Computed properties of Ca2OPo (P4/nmm)

Ca2OPo was modelled from Sr2OPo (P4/nmm; itself a constructed crystal) by replacing Sr by Ca.

We optimised the atoms and lattice with plane-wave r2SCAN, keeping the symmetry. For comparison we relaxed it with the hybrid HSE06 and PBEsol.

Computing times, on virtual CPUs of a shared AMD EPYC server
Method | k-points | One run
r2SCAN | 6×6×3 | 66 s on 1 CPU
PBEsol | 6×6×3 | 42 s on 1 CPU
HSE06 | 4×4×2 | 2.4 min on 2 CPUs
One run is the wall time to compute the 8-atom cell from scratch, at fixed geometry with those k-points, plus any analysis of its bands, orbitals and charges, which differs between methods. Semilocal runs correct the energies, forces and stresses of HSE06 for a coarse k-mesh, and a single run's time leaves them out.

Spin-orbit coupling splits the 6p bands of Po by 2 eV or more, so the gaps, masses and densities of states of a method without it are rough. The HSE06 k-mesh is coarse, which can put its gap about 0.05 eV off.

The crystal is tetragonal (P4/nmm). Its primitive cell in JSON:
{"lattice_angstrom": [[0.0, 3.226, -3.226], [0.0, 3.226, 3.226], [9.1771, 0.0, 0.0]], "species": ["O", "O", "Ca", "Ca", "Ca", "Ca", "Po", "Po"], "fractional": [[0.5, 0.0, 0.0748], [0.0, 0.5, 0.9252], [0.0, 0.0, 0.0], [0.5, 0.5, 0.0], [0.5, 0.0, 0.3181], [0.0, 0.5, 0.6819], [0.5, 0.0, 0.685], [0.0, 0.5, 0.315]]}

At 0 K, r2SCAN finds no imaginary vibration at the zone centre.

Property | Method and value
Band gap (eV) | r2SCAN gives 2.15, HSE06 gives 2.53, PBEsol gives 1.59
Formation energy (eV/atom) | r2SCAN gives −2.402, HSE06 gives −2.267, PBEsol gives −2.197
Volume per atom (Å³) | r2SCAN gives 23.88, HSE06 gives 23.92, PBEsol gives 23.21
Mean static permittivity | r2SCAN gives 14.0, PBEsol gives 15.2
Bulk modulus (GPa) | HSE06 gives 51, PBEsol gives 52
Harmonic-mean electron mass (m_e) | r2SCAN gives 0.336, HSE06 gives 0.318, PBEsol gives 0.310

In r2SCAN the gap is nearly direct; the valence edge is mainly Po p and O p; the conduction edge is mainly Ca d and Ca s.